Relaxed structures: Zn(0001) on W-ended WC(0001) (tungsten carbide structure)

The metal film is strained to fit the substrate, and the learned potential PET-MAD placed it. DFT then relaxed the substrate's upper half and the film's two nearest planes, with the rest of the film rigid.

The substrate's slab alone (21 C and 21 W atoms), relaxed in r2SCAN+rVV10:
42
Lattice="-7.2667 2.5173 0 -5.8134 -5.0345 0 0 0 27.7852" pbc="T T F"
C -7.273 -4.195 5.5
C -11.633 -1.677 5.5
C -8.727 -1.677 5.5
C -5.82 -1.677 5.5
C -2.913 -1.677 5.5
C -7.273 0.84 5.5
C -4.367 0.84 5.5
W -10.177 -2.516 6.59
W -7.27 -2.516 6.59
W -4.363 -2.516 6.59
W -8.723 0.001 6.59
W -5.817 0.001 6.59
W -2.91 0.001 6.59
W -0.003 0.001 6.59
C -7.267 -4.196 8.089
C -11.627 -1.678 8.089
C -8.72 -1.678 8.089
C -5.813 -1.678 8.089
C -2.907 -1.678 8.089
C -7.267 0.839 8.089
C -4.36 0.839 8.089
W -10.175 -2.518 9.461
W -7.268 -2.518 9.461
W -4.362 -2.518 9.461
W -8.722 -0.001 9.461
W -5.815 -0.001 9.461
W -2.908 -0.001 9.461
W -0.002 -0.001 9.461
C -7.268 -4.196 10.905
C -11.628 -1.679 10.905
C -8.721 -1.679 10.905
C -5.815 -1.679 10.905
C -2.908 -1.679 10.905
C -7.268 0.839 10.905
C -4.361 0.839 10.905
W -10.175 -2.519 12.26
W -7.269 -2.519 12.26
W -4.362 -2.519 12.26
W -8.722 -0.002 12.26
W -5.815 -0.002 12.26
W -2.909 -0.001 12.26
W -0.002 -0.001 12.26

The strained film alone (36 Zn atoms), relaxed in r2SCAN+rVV10:
36
Lattice="-7.2667 2.5173 0 -5.8134 -5.0345 0 0 0 27.7852" pbc="T T F"
Zn -6.713 -4.383 14.489
Zn -9.135 -3.544 14.489
Zn -11.557 -2.705 14.488
Zn -4.775 -2.705 14.489
Zn -7.197 -1.866 14.489
Zn -9.619 -1.027 14.488
Zn -2.837 -1.027 14.488
Zn -5.259 -0.188 14.489
Zn -7.682 0.651 14.489
Zn -5.264 -4.106 16.948
Zn -7.686 -3.267 16.948
Zn -10.109 -2.427 16.948
Zn -3.326 -2.427 16.948
Zn -5.749 -1.588 16.948
Zn -8.171 -0.749 16.948
Zn -1.389 -0.749 16.948
Zn -3.811 0.09 16.948
Zn -6.233 0.929 16.948
Zn -6.711 -4.383 19.297
Zn -9.134 -3.544 19.297
Zn -11.556 -2.705 19.297
Zn -4.773 -2.705 19.297
Zn -7.196 -1.866 19.297
Zn -9.618 -1.027 19.297
Zn -2.836 -1.027 19.297
Zn -5.258 -0.188 19.297
Zn -7.68 0.651 19.297
Zn -5.258 -4.103 21.667
Zn -7.68 -3.264 21.667
Zn -10.103 -2.425 21.667
Zn -3.32 -2.425 21.667
Zn -5.742 -1.586 21.667
Zn -8.165 -0.747 21.667
Zn -1.382 -0.747 21.667
Zn -3.805 0.092 21.667
Zn -6.227 0.931 21.667
